Relaxed structures from a DFT study of these cases:
- the reaction Hf* + F* + CF3COOH(g) → Hf(CF3COO)* + HF(g) at a top Hf atom (originally bonded to 6 F) on HfF4(100)
- the reaction Hf(CF3COO)* + 3 F* → Hf vacancy + HfF3(CF3COO)(g) at a top Hf atom (originally bonded to 6 F) on HfF4(100)
- the reaction Hf* + 4 F* → Hf vacancy + HfF4(g) at a top Hf atom (originally bonded to 6 F) on HfF4(100)
- the reaction Hf* + 4 F* + CF3COOH(g) → Hf vacancy + HfF3(CF3COO)(g) + HF(g) at a top Hf atom (originally bonded to 6 F) on HfF4(100)
- the etch reaction HfF4(s) + CF3COOH(g) → HfF3(CF3COO)(g) + HF(g) of bulk HfF4 (C2/c)
- a top Hf atom (originally bonded to 6 F) carrying 1 CF3COO (the surface has 1 F fewer) on HfF4(100)

They can include metastable forms and reference structures, such as a clean host or a free molecule. Learned potentials proposed many of the starting structures, and made any amorphous part.

A slab (2 C, 130 F, 32 Hf and 2 O atoms), relaxed in r2SCAN+rVV10 with the first 54 atoms held:
166
Lattice="12.5099 0 0 -3.1301 12.1119 0 0 0 32.5" pbc="T T F"
F 6.862 3.337 6
F -0.847 4.198 6.009
F -0.958 9.393 6
F 3.844 10.254 6.009
F 12.185 1.041 6.611
F 3.534 3.062 6.595
F 4.365 7.097 6.611
F 8.224 9.118 6.595
F 9.27 5.714 6.898
F 1.45 11.769 6.898
F 7.005 0.626 7.086
F -0.815 6.682 7.086
F 9.272 3.13 7.294
F 1.452 9.186 7.294
Hf 7.364 2.529 7.61
Hf 10.753 4.718 7.566
Hf -0.456 8.585 7.61
Hf 2.933 10.774 7.566
F 1.586 2.205 8.095
F 6.276 8.261 8.095
F 4.196 5.037 8.199
F 8.885 11.093 8.199
F 5.468 2.561 8.308
F 10.158 8.617 8.308
F 11.482 2.902 8.389
F 3.661 8.958 8.389
Hf -0.117 1.059 8.47
Hf 3.429 3.119 8.461
Hf 4.573 7.115 8.47
Hf 8.118 9.175 8.461
F 7.421 4.031 8.985
F -0.319 5.206 9.028
F -0.399 10.087 8.985
F 4.371 11.262 9.028
F 1.973 4.347 9.243
F 6.662 10.404 9.243
F 10.512 0.708 9.254
F 3.602 1.217 9.28
F 8.157 1.512 9.276
F 6.129 6.044 9.302
F 2.691 6.764 9.254
F 8.292 7.274 9.28
F 0.337 7.568 9.277
F -1.691 12.1 9.302
F 9.638 5.04 9.384
F 1.818 11.096 9.384
F 0.243 1.979 10.409
F 4.248 3.604 10.396
Hf 7.881 5.522 10.368
Hf 1.084 5.927 10.354
F 4.932 8.034 10.41
F 8.938 9.661 10.396
Hf 0.06 11.578 10.368
Hf 5.774 11.983 10.354
F 7.156 0.319 11.414
F 6.289 4.599 11.418
F 2.781 5.403 11.409
F -0.67 6.362 11.403
F -1.537 10.65 11.407
F 7.466 11.456 11.416
F 4.668 0.399 11.499
F 2.285 0.911 11.523
F 9.433 1.51 11.525
F 8.666 3.911 11.461
F 0.611 4.205 11.458
F 9.35 6.445 11.508
F 6.977 6.977 11.525
F 1.618 7.576 11.507
F 0.84 9.981 11.473
F 5.298 10.261 11.454
F -0.001 0.389 12.345
Hf 0.915 2.27 12.334
F 2.784 3.074 12.342
Hf 4.385 4.427 12.309
F 4.689 6.447 12.346
Hf 5.603 8.327 12.335
Hf 9.075 10.483 12.309
F 7.469 9.14 12.365
F 11.424 2.576 12.713
F 3.604 8.636 12.703
F 9.849 8.627 12.739
F 5.168 2.576 12.751
Hf 5.959 0.711 13.113
F 7.553 2.069 13.131
Hf 9.432 2.871 13.13
F 10.338 4.756 13.081
Hf 10.656 6.771 13.109
F -0.273 8.132 13.069
Hf 1.612 8.924 13.127
F 2.509 10.813 13.081
F 0.907 3.603 13.942
F 5.686 4.778 13.939
F 3.163 4.885 13.944
F -0.204 5.783 13.915
F 5.589 9.663 13.941
F -2.109 10.815 13.914
F 4.485 11.829 13.915
F 4 0.511 13.971
F 9.75 0.98 14.024
F 1.601 1.217 14.032
F 8.088 4.213 13.99
F 8.718 6.594 14.004
F 1.906 7.046 13.994
F 6.281 7.268 14.049
F 7.875 10.963 13.977
F 0.275 10.214 14.056
F -1.708 7.498 15.036
F 2.397 9.261 15.048
F 6.052 1.397 15.054
F 10.165 3.198 15.053
Hf 1.433 5.273 15.065
Hf 7.165 5.69 15.089
Hf 6.121 11.326 15.069
Hf -0.669 11.742 15.088
F 8.301 0.787 16.13
F 2.307 3.723 16.112
F 6.772 3.885 16.142
F -0.183 4.428 16.134
F 7.02 9.742 16.055
F -2.447 12.074 16.148
F 8.906 5.214 16.208
F 2.915 6.129 16.226
F 0.528 6.815 16.164
F -1.085 9.987 16.209
F 4.524 10.505 16.16
F 1.092 11.303 16.197
F 5.421 5.95 16.266
F 2.813 1.19 16.4
F 7.522 7.237 16.391
F 10.569 0.027 16.466
Hf 6.878 2.011 16.981
Hf 10.466 4.114 16.988
Hf -0.921 8.06 16.982
Hf 2.639 10.19 16.97
F 11.527 2.283 17.14
F 4.865 2.467 17.083
F 9.574 8.464 17.084
F 3.72 8.38 17.16
F 0.972 8.98 17.208
F 8.8 2.893 17.271
F 10.898 6.128 17.347
F 6.195 0.077 17.38
Hf 12.02 0.445 17.833
Hf 4.161 6.527 17.805
Hf 2.903 2.667 17.891
Hf 7.612 8.746 17.871
F 8.821 10.566 18.134
F 3.986 4.546 18.171
F 5.921 7.427 18.284
F 1.287 1.215 18.363
F 1.53 3.78 18.609
F 6.334 9.992 18.551
O 2.135 6.707 18.657
F 6.844 2.222 18.84
F -0.928 8.264 18.845
F 2.698 10.053 18.843
F 10.563 4.036 18.854
F 8.322 7.983 19.435
F 11.133 0.736 19.453
F 3.659 1.963 19.459
C 2.641 6.794 19.807
O 3.902 6.738 19.934
F 0.585 6.358 20.861
C 1.733 7.002 21.032
F 1.488 8.309 21.156
F 2.329 6.563 22.134

A slab (2 C, 130 F, 32 Hf and 2 O atoms), relaxed in r2SCAN+rVV10 with the first 54 atoms held:
166
Lattice="12.5099 0 0 -3.1301 12.1119 0 0 0 32.5" pbc="T T F"
F 6.862 3.337 6
F -0.847 4.198 6.009
F -0.958 9.393 6
F 3.844 10.254 6.009
F 12.185 1.041 6.611
F 3.534 3.062 6.595
F 4.365 7.097 6.611
F 8.224 9.118 6.595
F 9.27 5.714 6.898
F 1.45 11.769 6.898
F 7.005 0.626 7.086
F -0.815 6.682 7.086
F 9.272 3.13 7.294
F 1.452 9.186 7.294
Hf 7.364 2.529 7.61
Hf 10.753 4.718 7.566
Hf -0.456 8.585 7.61
Hf 2.933 10.774 7.566
F 1.586 2.205 8.095
F 6.276 8.261 8.095
F 4.196 5.037 8.199
F 8.885 11.093 8.199
F 5.468 2.561 8.308
F 10.158 8.617 8.308
F 11.482 2.902 8.389
F 3.661 8.958 8.389
Hf -0.117 1.059 8.47
Hf 3.429 3.119 8.461
Hf 4.573 7.115 8.47
Hf 8.118 9.175 8.461
F 7.421 4.031 8.985
F -0.319 5.206 9.028
F -0.399 10.087 8.985
F 4.371 11.262 9.028
F 1.973 4.347 9.243
F 6.662 10.404 9.243
F 10.512 0.708 9.254
F 3.602 1.217 9.28
F 8.157 1.512 9.276
F 6.129 6.044 9.302
F 2.691 6.764 9.254
F 8.292 7.274 9.28
F 0.337 7.568 9.277
F -1.691 12.1 9.302
F 9.638 5.04 9.384
F 1.818 11.096 9.384
F 0.243 1.979 10.409
F 4.248 3.604 10.396
Hf 7.881 5.522 10.368
Hf 1.084 5.927 10.354
F 4.932 8.034 10.41
F 8.938 9.661 10.396
Hf 0.06 11.578 10.368
Hf 5.774 11.983 10.354
F 7.139 0.319 11.383
F 6.287 4.6 11.407
F 2.77 5.399 11.416
F -0.651 6.371 11.428
F -1.532 10.64 11.414
F 7.462 11.453 11.432
F 4.659 0.382 11.511
F 2.281 0.904 11.533
F 9.437 1.509 11.522
F 8.656 3.915 11.468
F 0.604 4.201 11.454
F 9.361 6.451 11.499
F 6.978 6.982 11.508
F 1.622 7.585 11.5
F 0.86 9.977 11.461
F 5.293 10.264 11.462
F -0.002 0.383 12.349
Hf 0.914 2.274 12.339
F 2.782 3.07 12.339
Hf 4.383 4.426 12.304
F 4.683 6.445 12.329
Hf 5.604 8.324 12.331
Hf 9.078 10.477 12.313
F 7.473 9.139 12.353
F 5.165 2.569 12.732
F 11.43 2.568 12.715
F 3.609 8.64 12.733
F 9.852 8.624 12.757
F 10.35 4.744 13.043
Hf 5.968 0.715 13.099
F 7.551 2.081 13.082
Hf 9.437 2.875 13.126
Hf 10.653 6.76 13.127
F -0.27 8.129 13.119
Hf 1.605 8.921 13.119
F 2.526 10.815 13.131
F 4.55 11.852 13.829
F 0.918 3.619 13.942
F 5.712 4.752 13.905
F -2.13 10.825 13.931
F 4.016 0.557 13.999
F 9.765 1.006 14.034
F 3.19 4.871 13.955
F -0.228 5.779 13.975
F 8.724 6.535 13.973
F 1.912 7.012 13.963
F 6.3 7.25 13.989
F 5.625 9.643 13.965
F 0.261 10.283 13.967
F 7.868 10.917 14.015
F 1.58 1.216 14.056
F 8.105 4.164 14.056
F 6.115 1.391 15.035
F 10.217 3.236 15.045
Hf 1.465 5.282 15.09
Hf 7.139 5.679 15.088
F -1.743 7.484 15.067
F 2.273 9.205 15.066
Hf 6.111 11.342 15.05
Hf -0.658 11.748 15.083
F 4.407 10.548 16.011
F 2.334 3.706 16.103
F -1.018 9.922 16.142
F 8.318 0.75 16.165
F 6.731 3.908 16.182
F -0.148 4.447 16.186
F 5.403 6.048 16.151
F 0.554 6.85 16.176
F 7.603 7.37 16.189
F 1.085 11.28 16.19
F -2.406 11.961 16.232
F 8.867 5.24 16.261
F 2.924 6.116 16.267
F 6.82 9.827 16.295
F 10.635 0.081 16.36
F 2.8 1.183 16.421
Hf 6.881 2.007 16.979
Hf 10.464 4.13 16.976
Hf -0.9 8.057 16.993
F 3.815 8.386 17.024
Hf 2.635 10.165 16.953
F 4.877 2.434 17.055
F 9.579 8.517 17.117
F 11.525 2.293 17.157
F 8.801 2.888 17.219
F 10.893 6.139 17.349
F 0.997 8.978 17.335
F 6.178 0.072 17.362
Hf 11.997 0.449 17.825
Hf 2.94 2.696 17.895
Hf 4.19 6.575 17.882
Hf 7.621 8.598 17.851
F 4.123 4.547 18.177
F 6.298 6.973 18.201
F 8.528 10.562 18.17
F 1.242 1.241 18.369
F 1.587 3.809 18.617
F 6.869 2.196 18.84
F 10.513 4.039 18.843
F 2.519 6.588 18.755
F 2.901 10.079 18.82
F -0.972 8.272 18.851
O 5.99 9.451 18.859
F 11.059 0.745 19.42
F 3.677 1.892 19.426
F 8.403 8.027 19.457
O 4.509 7.922 19.593
C 5.151 8.978 19.691
F 4.92 11.121 20.668
C 4.965 9.827 20.971
F 3.871 9.487 21.631
F 6.034 9.609 21.755

A slab (2 C, 130 F, 32 Hf and 2 O atoms), relaxed in r2SCAN+rVV10 with the first 54 atoms held:
166
Lattice="12.5099 0 0 -3.1301 12.1119 0 0 0 32.5" pbc="T T F"
F 6.862 3.337 6
F -0.847 4.198 6.009
F -0.958 9.393 6
F 3.844 10.254 6.009
F 12.185 1.041 6.611
F 3.534 3.062 6.595
F 4.365 7.097 6.611
F 8.224 9.118 6.595
F 9.27 5.714 6.898
F 1.45 11.769 6.898
F 7.005 0.626 7.086
F -0.815 6.682 7.086
F 9.272 3.13 7.294
F 1.452 9.186 7.294
Hf 7.364 2.529 7.61
Hf 10.753 4.718 7.566
Hf -0.456 8.585 7.61
Hf 2.933 10.774 7.566
F 1.586 2.205 8.095
F 6.276 8.261 8.095
F 4.196 5.037 8.199
F 8.885 11.093 8.199
F 5.468 2.561 8.308
F 10.158 8.617 8.308
F 11.482 2.902 8.389
F 3.661 8.958 8.389
Hf -0.117 1.059 8.47
Hf 3.429 3.119 8.461
Hf 4.573 7.115 8.47
Hf 8.118 9.175 8.461
F 7.421 4.031 8.985
F -0.319 5.206 9.028
F -0.399 10.087 8.985
F 4.371 11.262 9.028
F 1.973 4.347 9.243
F 6.662 10.404 9.243
F 10.512 0.708 9.254
F 3.602 1.217 9.28
F 8.157 1.512 9.276
F 6.129 6.044 9.302
F 2.691 6.764 9.254
F 8.292 7.274 9.28
F 0.337 7.568 9.277
F -1.691 12.1 9.302
F 9.638 5.04 9.384
F 1.818 11.096 9.384
F 0.243 1.979 10.409
F 4.248 3.604 10.396
Hf 7.881 5.522 10.368
Hf 1.084 5.927 10.354
F 4.932 8.034 10.41
F 8.938 9.661 10.396
Hf 0.06 11.578 10.368
Hf 5.774 11.983 10.354
F 7.155 0.309 11.408
F 6.292 4.597 11.415
F 2.781 5.402 11.412
F -0.672 6.386 11.397
F 0.845 9.96 11.436
F -1.535 10.652 11.414
F 7.468 11.451 11.418
F 4.655 0.399 11.509
F 2.281 0.912 11.524
F 9.44 1.511 11.52
F 8.673 3.918 11.473
F 0.614 4.204 11.463
F 9.345 6.435 11.52
F 6.976 6.98 11.522
F 1.618 7.574 11.503
F 5.303 10.258 11.453
Hf 0.914 2.261 12.339
Hf 4.384 4.426 12.303
F 4.696 6.443 12.344
Hf 5.606 8.329 12.332
Hf 9.078 10.479 12.312
F -0.009 0.391 12.352
F 2.78 3.073 12.35
F 7.477 9.137 12.375
F 5.169 2.577 12.732
F 11.419 2.59 12.703
F 3.615 8.633 12.699
F 9.86 8.625 12.742
F 2.541 10.813 13.031
Hf 5.961 0.716 13.111
F 7.556 2.066 13.083
Hf 9.429 2.87 13.131
F 10.312 4.765 13.136
Hf 10.658 6.774 13.131
F -0.26 8.134 13.131
Hf 1.619 8.929 13.107
F -0.15 5.749 13.8
F 5.695 4.769 13.927
F 5.591 9.683 13.935
F 0.294 10.302 13.928
F -2.126 10.808 13.926
F 4.05 0.539 14.025
F 9.743 0.978 14.015
F 1.61 1.175 14.042
F 0.898 3.56 13.961
F 8.07 4.17 14.036
F 3.173 4.88 13.952
F 8.662 6.594 13.988
F 1.961 7.046 13.971
F 7.876 10.965 13.98
F 4.469 11.846 13.95
F 6.264 7.287 14.055
F 6.099 1.483 15.036
Hf 1.414 5.282 15.019
F 2.37 9.295 15.024
F 10.168 3.178 15.066
Hf 7.148 5.694 15.078
F -1.726 7.366 15.058
Hf 6.129 11.331 15.068
Hf -0.647 11.699 15.091
F 0.508 6.859 16.027
F -0.971 9.816 16.049
F 2.296 3.719 16.084
F -0.209 4.48 16.125
F 7.024 9.74 16.069
F 8.327 0.802 16.154
F 6.731 3.955 16.216
F 8.897 5.228 16.183
F 5.324 6.011 16.161
F 4.55 10.524 16.164
F 1.079 11.272 16.217
F -2.374 11.93 16.247
F 2.808 6.113 16.296
F 10.609 0.031 16.44
F 2.804 1.18 16.402
F 7.43 7.198 16.475
Hf 6.877 2.031 16.969
Hf 10.45 4.13 16.976
F 3.783 8.372 17.034
F 9.577 8.44 17.014
Hf 2.671 10.186 16.962
F 11.527 2.282 17.124
F 4.85 2.469 17.063
Hf -0.867 8.03 17.125
F 6.184 0.095 17.332
F 8.781 2.925 17.275
F 1.069 8.953 17.263
F 10.811 6.145 17.39
Hf 12.032 0.453 17.824
Hf 4.147 6.527 17.75
Hf 2.908 2.694 17.859
Hf 7.677 8.732 17.864
F 8.778 10.555 18.15
F 4.061 4.562 18.176
F 1.256 1.325 18.345
F 5.823 7.273 18.465
F 1.59 3.911 18.561
F 6.309 9.851 18.583
O 0.358 6.857 18.7
F -1.137 8.982 18.735
F 6.821 2.209 18.833
F 10.593 4.01 18.84
F 2.856 10.058 18.826
O 2.586 6.806 18.979
C 1.366 6.581 19.329
F 3.634 1.985 19.439
F 8.344 7.844 19.381
F 11.152 0.712 19.452
C 1.209 5.96 20.74
F 0.1 5.247 20.824
F 2.257 5.196 21.049
F 1.149 6.97 21.621

A slab (2 C, 130 F, 32 Hf and 2 O atoms), relaxed in r2SCAN+rVV10 with the first 54 atoms held:
166
Lattice="12.5099 0 0 -3.1301 12.1119 0 0 0 32.5" pbc="T T F"
F 6.862 3.337 6
F -0.847 4.198 6.009
F -0.958 9.393 6
F 3.844 10.254 6.009
F 12.185 1.041 6.611
F 3.534 3.062 6.595
F 4.365 7.097 6.611
F 8.224 9.118 6.595
F 9.27 5.714 6.898
F 1.45 11.769 6.898
F 7.005 0.626 7.086
F -0.815 6.682 7.086
F 9.272 3.13 7.294
F 1.452 9.186 7.294
Hf 7.364 2.529 7.61
Hf 10.753 4.718 7.566
Hf -0.456 8.585 7.61
Hf 2.933 10.774 7.566
F 1.586 2.205 8.095
F 6.276 8.261 8.095
F 4.196 5.037 8.199
F 8.885 11.093 8.199
F 5.468 2.561 8.308
F 10.158 8.617 8.308
F 11.482 2.902 8.389
F 3.661 8.958 8.389
Hf -0.117 1.059 8.47
Hf 3.429 3.119 8.461
Hf 4.573 7.115 8.47
Hf 8.118 9.175 8.461
F 7.421 4.031 8.985
F -0.319 5.206 9.028
F -0.399 10.087 8.985
F 4.371 11.262 9.028
F 1.973 4.347 9.243
F 6.662 10.404 9.243
F 10.512 0.708 9.254
F 3.602 1.217 9.28
F 8.157 1.512 9.276
F 6.129 6.044 9.302
F 2.691 6.764 9.254
F 8.292 7.274 9.28
F 0.337 7.568 9.277
F -1.691 12.1 9.302
F 9.638 5.04 9.384
F 1.818 11.096 9.384
F 0.243 1.979 10.409
F 4.248 3.604 10.396
Hf 7.881 5.522 10.368
Hf 1.084 5.927 10.354
F 4.932 8.034 10.41
F 8.938 9.661 10.396
Hf 0.06 11.578 10.368
Hf 5.774 11.983 10.354
F 7.153 0.312 11.413
F 0.611 4.204 11.45
F 6.29 4.605 11.411
F 2.785 5.406 11.408
F -0.666 6.367 11.412
F 0.845 9.968 11.449
F -1.538 10.645 11.415
F 7.465 11.459 11.427
F 4.658 0.4 11.503
F 2.28 0.902 11.537
F 9.434 1.518 11.507
F 8.666 3.915 11.466
F 9.351 6.435 11.521
F 6.977 6.988 11.5
F 1.621 7.57 11.513
F 5.3 10.264 11.465
Hf 0.915 2.27 12.341
F 2.784 3.07 12.337
Hf 4.383 4.429 12.3
Hf 5.607 8.328 12.332
Hf 9.077 10.478 12.315
F -0.004 0.385 12.357
F 4.694 6.453 12.36
F 7.471 9.147 12.354
F 5.17 2.578 12.725
F 11.422 2.567 12.705
F 3.612 8.647 12.718
F 9.849 8.62 12.761
Hf 5.945 0.719 13.112
F 7.555 2.057 13.107
Hf 9.431 2.869 13.119
F 10.352 4.745 13.091
Hf 10.669 6.759 13.124
F -0.269 8.136 13.095
Hf 1.61 8.926 13.121
F 2.503 10.819 13.067
F 0.905 3.612 13.923
F 5.701 4.761 13.911
F 3.185 4.872 13.946
F -0.182 5.799 13.932
F -2.133 10.817 13.935
F 4.456 11.821 13.923
F 4.003 0.543 14.002
F 9.733 0.961 13.983
F 8.084 4.18 14.006
F 8.746 6.566 14.02
F 1.935 7.046 14.008
F 6.371 7.282 13.991
F 5.609 9.654 13.971
F 0.257 10.272 13.974
F 7.862 10.93 14.007
F 1.58 1.208 14.067
F 6.058 1.449 15.038
F 10.176 3.164 15.046
F 2.315 9.276 15.045
Hf 6.093 11.354 15.05
Hf 1.478 5.263 15.091
Hf 7.147 5.672 15.076
F -1.689 7.477 15.066
Hf -0.665 11.732 15.098
F 5.382 6.191 16.048
F 8.281 0.789 16.126
F 2.275 3.625 16.058
F -0.194 4.459 16.119
F -1.032 9.911 16.138
F 6.707 3.943 16.18
F 8.914 5.198 16.18
F 0.585 6.823 16.198
F 6.961 9.84 16.212
F 4.525 10.488 16.171
F 1.077 11.26 16.198
F -2.451 11.942 16.232
F 2.911 5.999 16.32
F 10.585 0.104 16.381
F 7.601 7.199 16.414
F 2.777 1.145 16.459
Hf 6.845 2.028 16.991
Hf 10.461 4.119 16.966
Hf -0.857 8.039 16.978
F 9.6 8.52 17.03
Hf 2.65 10.144 16.985
F 11.577 2.305 17.115
F 4.848 2.466 17.123
F 3.572 8.302 17.078
F 8.782 2.902 17.234
F 6.181 0.067 17.331
F 0.962 8.985 17.339
F 10.888 6.138 17.355
Hf 11.977 0.486 17.822
Hf 7.73 8.684 17.769
Hf 2.846 2.679 17.909
Hf 4.33 6.493 17.861
F 5.817 8.251 18.018
F 3.769 4.517 18.209
F 8.472 10.582 18.221
F 1.236 1.092 18.444
F 1.31 3.638 18.508
F 5.99 5.742 18.472
F 10.546 4.015 18.83
F -1.075 8.307 18.821
F 6.891 2.114 18.855
O 2.292 6.713 18.86
F 2.819 10.063 18.861
F 10.943 0.769 19.359
F 3.573 1.937 19.476
F 8.183 8.069 19.473
C 2.882 7.211 19.847
O 4.147 7.293 19.852
F 0.915 8.187 20.709
C 2.092 7.693 21.076
F 2.77 8.618 21.744
F 1.887 6.64 21.881

A molecule (2 C, 6 F, 1 Hf and 2 O atoms), relaxed in r2SCAN+rVV10:
11
pbc="F F F"
Hf 1.785 -0.734 0.511
F 2.416 0.151 2.044
F 2.968 -0.601 -0.943
F 1.878 -2.557 0.983
O 0.524 1.009 -0.172
C -0.471 0.249 -0.15
C -1.873 0.76 -0.533
F -2.335 0.052 -1.568
F -1.842 2.043 -0.865
F -2.702 0.597 0.502
O -0.349 -0.969 0.19
